Relaxed crystal structures

W3Ge (Pm-3n), relaxed in r2SCAN:
{"group": "Pm-3n", "cell": {"a": 4.963}, "sites": [["W", "6c", 0.25, 0, 0.5], ["Ge", "2a", 0, 0, 0]]}

Ta3Ge (Pm-3n), relaxed in r2SCAN:
{"group": "Pm-3n", "cell": {"a": 5.147}, "sites": [["Ta", "6c", 0.25, 0, 0.5], ["Ge", "2a", 0, 0, 0]]}

Mo3Ge (Pm-3n), relaxed in PBEsol:
{"group": "Pm-3n", "cell": {"a": 4.908}, "sites": [["Mo", "6c", 0.25, 0, 0.5], ["Ge", "2a", 0, 0, 0]]}

Tc3Ge (P63/mmc), no spin, relaxed in r2SCAN:
{"group": "P6_3/mmc", "cell": {"a": 5.427, "c": 4.438}, "sites": [["Tc", "6h", 0.8297, 0.6594, 0.25], ["Ge", "2c", "1/3", "2/3", 0.25]]}

Ta3Ge (Pnma), relaxed in r2SCAN:
{"group": "Pnma", "cell": {"a": 6.097, "b": 8.419, "c": 5.395}, "sites": [["Ta", "8d", 0.218, 0.0316, 0.3771], ["Ta", "4c", 0.019, 0.25, 0.8722], ["Ge", "4c", 0.9084, 0.25, 0.3981]]}

Ta3Ge (Cmcm), relaxed in r2SCAN:
{"group": "Cmcm", "cell": {"a": 3.455, "b": 9.848, "c": 8.159}, "sites": [["Ta", "8f", 0, 0.1392, 0.051], ["Ta", "4c", 0, 0.4615, 0.25], ["Ge", "4c", 0, 0.7487, 0.25]]}
